Relaxed structures from a DFT study of these cases:
- interstitial Ta in TaSi2 (P6222)
- Si on Ta's site in TaSi2 (P6222)
- Ta vacancy in TaSi2 (P6222)
- Si vacancy in TaSi2 (P6222)
- interstitial Si in TaSi2 (P6222)
- Ta on Si's site in TaSi2 (P6222)

They can include metastable forms and reference structures, such as a clean host or a free molecule. Learned potentials proposed many of the starting structures, and made any amorphous part.

A periodic cell (Si109Ta53), relaxed in r2SCAN:
162
Lattice="0 0 -13.1139 -7.1649 -12.41 0 -14.3298 0 0" pbc="T T T"
Si -20.366 -11.76 -12.023
Si -15.587 -11.759 -12.018
Si -10.808 -11.755 -12.022
Ta -17.917 -10.345 -12.02
Ta -13.14 -10.343 -12.017
Ta -8.365 -10.345 -12.022
Si -15.469 -8.926 -12.019
Si -10.694 -8.929 -12.02
Si -5.915 -8.931 -12.022
Si -17.977 -7.621 -12.022
Si -13.202 -7.612 -12.015
Si -8.427 -7.62 -12.021
Ta -15.523 -6.204 -12.022
Ta -10.754 -6.204 -12.019
Ta -5.976 -6.207 -12.025
Si -13.082 -4.795 -12.022
Si -8.302 -4.792 -12.022
Si -3.523 -4.796 -12.025
Si -15.582 -3.49 -12.029
Si -10.813 -3.485 -12.022
Si -6.036 -3.482 -12.027
Ta -13.138 -2.074 -12.026
Ta -8.362 -2.07 -12.022
Ta -3.586 -2.071 -12.027
Si -10.689 -0.657 -12.022
Si -5.918 -0.658 -12.022
Si -1.138 -0.66 -12.025
Si -16.734 -5.452 -9.862
Ta -14.331 -12.401 -9.835
Si -16.718 -11.09 -9.832
Si -11.942 -11.094 -9.834
Si -7.169 -11.101 -9.841
Si -19.115 -9.588 -9.837
Si -14.343 -9.572 -9.83
Si -9.56 -9.585 -9.836
Ta -16.727 -8.279 -9.841
Ta -11.948 -8.273 -9.832
Ta -7.174 -8.275 -9.838
Si -14.342 -6.966 -9.818
Si -9.559 -6.96 -9.835
Si -4.79 -6.97 -9.847
Si -11.953 -5.449 -9.827
Si -7.169 -5.448 -9.839
Ta -14.335 -4.136 -9.83
Ta -9.555 -4.138 -9.837
Ta -4.783 -4.132 -9.848
Si -11.938 -2.821 -9.842
Si -7.165 -2.824 -9.839
Si -2.389 -2.837 -9.843
Si -14.332 -1.314 -9.842
Si -9.55 -1.304 -9.84
Si -4.78 -1.308 -9.841
Ta -11.943 0.001 -9.839
Ta -2.39 -0.006 -9.836
Si -8.303 -11.759 -7.653
Si -17.858 -11.744 -7.656
Si -13.085 -11.744 -7.651
Ta -5.983 -10.343 -7.652
Si -17.988 -8.925 -7.654
Si -13.215 -8.9 -7.658
Si -8.423 -8.931 -7.652
Ta -8.362 -6.202 -7.65
Ta -3.608 -6.213 -7.696
Si -10.801 -4.773 -7.65
Si -6.03 -4.794 -7.655
Si -8.294 -3.473 -7.655
Si -3.542 -3.482 -7.663
Si -13.071 -3.44 -7.67
Ta -15.525 -2.08 -7.658
Ta -10.739 -2.053 -7.659
Ta -5.972 -2.062 -7.652
Si -3.641 -0.659 -7.651
Si -13.196 -0.649 -7.658
Ta -15.539 -10.311 -7.636
Ta -10.755 -10.337 -7.646
Si -10.689 -7.616 -7.647
Si -5.921 -7.623 -7.649
Si -15.569 -7.512 -7.596
Ta -13.164 -6.162 -7.613
Si -15.617 -4.853 -7.643
Si -8.419 -0.636 -7.65
Si -10.81 -11.757 -5.465
Si -20.352 -11.744 -5.464
Si -15.581 -11.73 -5.458
Ta -17.923 -10.347 -5.468
Ta -13.155 -10.316 -5.467
Ta -8.362 -10.343 -5.465
Si -10.682 -8.918 -5.463
Si -5.899 -8.921 -5.465
Si -17.969 -7.616 -5.465
Si -13.121 -7.644 -5.484
Si -8.405 -7.616 -5.466
Ta -10.707 -6.189 -5.466
Ta -5.981 -6.212 -5.463
Si -14.91 -5.85 -5.465
Si -3.504 -4.853 -5.493
Si -8.285 -4.791 -5.464
Si -12.848 -4.66 -5.465
Si -6.007 -3.491 -5.472
Si -10.713 -3.427 -5.465
Ta -8.336 -2.055 -5.465
Ta -3.57 -2.098 -5.464
Ta -13.102 -2.041 -5.465
Si -5.91 -0.654 -5.465
Si -1.123 -0.655 -5.468
Si -10.68 -0.642 -5.467
Si -15.509 -8.881 -5.438
Si -15.568 -3.404 -5.447
Si -16.72 -11.098 -3.276
Si -11.944 -11.097 -3.279
Si -7.17 -11.102 -3.278
Si -19.116 -9.589 -3.282
Si -14.34 -9.599 -3.268
Si -9.559 -9.584 -3.277
Ta -11.953 -8.268 -3.273
Ta -7.172 -8.283 -3.278
Si -14.4 -6.961 -3.288
Si -9.549 -6.967 -3.273
Si -4.782 -6.978 -3.277
Si -16.678 -5.59 -3.335
Si -11.903 -5.463 -3.26
Si -7.159 -5.456 -3.275
Ta -14.307 -4.182 -3.318
Ta -4.757 -4.165 -3.294
Ta -9.536 -4.137 -3.272
Si -2.374 -2.858 -3.272
Si -11.923 -2.831 -3.281
Si -7.149 -2.836 -3.281
Si -14.329 -1.312 -3.284
Si -9.543 -1.31 -3.276
Si -4.772 -1.323 -3.28
Ta -11.941 -0.004 -3.28
Ta -7.161 -0.004 -3.278
Ta -2.389 -0.009 -3.285
Ta -16.738 -8.291 -3.235
Si -17.856 -11.757 -1.091
Si -13.076 -11.759 -1.09
Si -8.305 -11.76 -1.095
Ta -15.524 -10.349 -1.082
Ta -10.754 -10.34 -1.095
Ta -5.977 -10.348 -1.093
Si -17.985 -8.937 -1.083
Si -13.204 -8.923 -1.087
Si -8.423 -8.931 -1.09
Si -15.478 -7.629 -1.068
Si -10.693 -7.618 -1.089
Si -5.92 -7.623 -1.094
Ta -13.139 -6.21 -1.101
Ta -8.359 -6.206 -1.092
Ta -3.592 -6.209 -1.09
Si -15.592 -4.801 -1.112
Si -10.8 -4.791 -1.088
Si -6.022 -4.796 -1.098
Si -13.084 -3.491 -1.104
Si -8.293 -3.482 -1.09
Si -3.52 -3.498 -1.101
Ta -10.75 -2.069 -1.094
Ta -5.963 -2.074 -1.096
Ta -1.198 -2.074 -1.099
Si -13.196 -0.662 -1.096
Si -8.417 -0.656 -1.092
Si -3.637 -0.658 -1.097

A periodic cell (Si107Ta55), relaxed in r2SCAN:
162
Lattice="0 0 -13.1139 -7.1649 -12.41 0 -14.3298 0 0" pbc="T T T"
Si -20.362 -11.751 -12.023
Si -15.581 -11.754 -12.015
Si -10.808 -11.754 -12.021
Ta -17.908 -10.339 -12.017
Ta -13.138 -10.349 -12.014
Ta -8.362 -10.345 -12.024
Si -15.469 -8.934 -12.008
Si -10.689 -8.927 -12.025
Si -5.91 -8.93 -12.022
Si -17.973 -7.617 -12.018
Si -13.203 -7.638 -11.98
Si -8.424 -7.622 -12.023
Ta -15.526 -6.208 -12.008
Ta -10.748 -6.209 -11.995
Ta -5.973 -6.207 -12.023
Si -13.065 -4.765 -11.986
Si -8.296 -4.799 -12.014
Si -3.521 -4.794 -12.019
Si -15.586 -3.48 -12.02
Si -10.812 -3.474 -12.013
Si -6.029 -3.483 -12.02
Ta -13.132 -2.059 -12.024
Ta -8.361 -2.069 -12.014
Ta -3.583 -2.07 -12.02
Si -5.912 -0.66 -12.019
Si -1.135 -0.658 -12.023
Si -10.689 -0.648 -12.016
Ta -19.107 -12.405 -9.835
Si -16.718 -11.1 -9.831
Si -11.942 -11.104 -9.835
Si -7.166 -11.1 -9.839
Si -19.107 -9.584 -9.835
Si -14.33 -9.588 -9.826
Si -9.554 -9.588 -9.844
Ta -16.722 -8.276 -9.828
Ta -11.942 -8.285 -9.835
Ta -7.162 -8.276 -9.842
Si -14.334 -6.965 -9.832
Si -9.55 -6.965 -9.838
Si -4.777 -6.962 -9.835
Si -16.723 -5.448 -9.832
Si -11.942 -5.436 -9.835
Si -7.161 -5.448 -9.838
Ta -14.335 -4.127 -9.829
Ta -9.549 -4.127 -9.841
Ta -4.777 -4.136 -9.835
Si -11.942 -2.81 -9.835
Si -7.163 -2.828 -9.833
Si -2.391 -2.828 -9.837
Si -14.328 -1.308 -9.841
Si -9.556 -1.308 -9.829
Si -4.777 -1.311 -9.835
Ta -7.166 -0.003 -9.832
Ta -2.388 -0.003 -9.838
Si -8.303 -11.754 -7.655
Ta -10.746 -10.349 -7.656
Ta -5.976 -10.339 -7.653
Si -8.415 -8.934 -7.662
Si -10.681 -7.638 -7.691
Si -5.911 -7.617 -7.652
Ta -13.136 -6.208 -7.675
Ta -8.358 -6.208 -7.663
Si -15.588 -4.799 -7.656
Si -10.819 -4.765 -7.684
Si -6.033 -4.794 -7.651
Si -13.072 -3.473 -7.657
Si -8.298 -3.48 -7.65
Ta -15.523 -2.069 -7.656
Ta -5.971 -2.069 -7.65
Si -3.642 -0.66 -7.651
Si -13.195 -0.648 -7.654
Si -17.852 -11.751 -7.647
Si -13.076 -11.754 -7.649
Ta -15.522 -10.345 -7.646
Si -17.974 -8.93 -7.648
Si -13.195 -8.927 -7.645
Si -15.46 -7.622 -7.648
Ta -17.911 -6.207 -7.647
Si -3.526 -3.483 -7.65
Ta -10.752 -2.059 -7.646
Si -8.419 -0.658 -7.647
Ta -10.702 -6.213 -5.583
Si -15.581 -11.755 -5.461
Si -10.805 -11.754 -5.468
Si -20.358 -11.749 -5.465
Ta -17.91 -10.337 -5.46
Ta -13.143 -10.341 -5.465
Ta -8.353 -10.344 -5.467
Si -15.466 -8.927 -5.464
Si -10.674 -8.931 -5.489
Si -5.909 -8.929 -5.465
Si -17.971 -7.618 -5.464
Si -13.163 -7.57 -5.459
Si -8.408 -7.624 -5.475
Ta -15.539 -6.212 -5.468
Ta -5.969 -6.205 -5.465
Si -13.101 -4.78 -5.511
Si -8.302 -4.794 -5.472
Si -3.528 -4.793 -5.464
Si -15.592 -3.484 -5.488
Si -6.032 -3.482 -5.466
Ta -13.13 -2.054 -5.473
Ta -8.362 -2.07 -5.462
Ta -3.587 -2.068 -5.465
Si -5.917 -0.657 -5.463
Si -1.138 -0.655 -5.467
Si -10.685 -0.649 -5.463
Si -10.815 -3.505 -5.446
Ta -14.331 -12.406 -3.276
Ta -9.553 -12.406 -3.28
Si -16.719 -11.097 -3.278
Si -11.942 -11.102 -3.278
Si -7.165 -11.097 -3.278
Si -19.107 -9.578 -3.278
Si -14.343 -9.584 -3.275
Si -9.541 -9.584 -3.281
Ta -16.716 -8.267 -3.277
Ta -11.942 -8.348 -3.278
Ta -7.168 -8.267 -3.28
Si -4.777 -6.959 -3.278
Si -14.312 -6.949 -3.253
Si -9.572 -6.949 -3.303
Ta -11.942 -5.596 -3.278
Si -16.721 -5.451 -3.277
Si -7.163 -5.451 -3.279
Ta -14.357 -4.122 -3.311
Ta -4.777 -4.133 -3.278
Si -11.942 -2.827 -3.278
Si -7.166 -2.828 -3.275
Si -2.388 -2.828 -3.282
Si -14.331 -1.306 -3.282
Si -9.553 -1.306 -3.275
Si -4.777 -1.312 -3.278
Ta -11.942 -0.003 -3.278
Ta -9.527 -4.122 -3.245
Si -13.079 -11.755 -1.088
Si -8.304 -11.755 -1.095
Si -17.856 -11.749 -1.091
Ta -15.531 -10.344 -1.089
Ta -10.741 -10.341 -1.091
Ta -5.974 -10.337 -1.096
Si -17.975 -8.929 -1.091
Si -13.21 -8.931 -1.067
Si -8.418 -8.927 -1.092
Si -15.476 -7.624 -1.081
Si -10.721 -7.57 -1.097
Si -5.913 -7.618 -1.092
Ta -8.345 -6.212 -1.088
Ta -3.585 -6.205 -1.091
Si -15.582 -4.794 -1.085
Si -6.026 -4.793 -1.092
Si -13.07 -3.505 -1.11
Si -8.292 -3.484 -1.068
Si -3.523 -3.482 -1.09
Ta -15.522 -2.07 -1.094
Ta -10.754 -2.054 -1.083
Ta -5.967 -2.069 -1.091
Si -8.417 -0.655 -1.089
Si -3.638 -0.657 -1.093
Si -13.199 -0.649 -1.093
Ta -13.182 -6.213 -0.973
Si -10.783 -4.78 -1.046
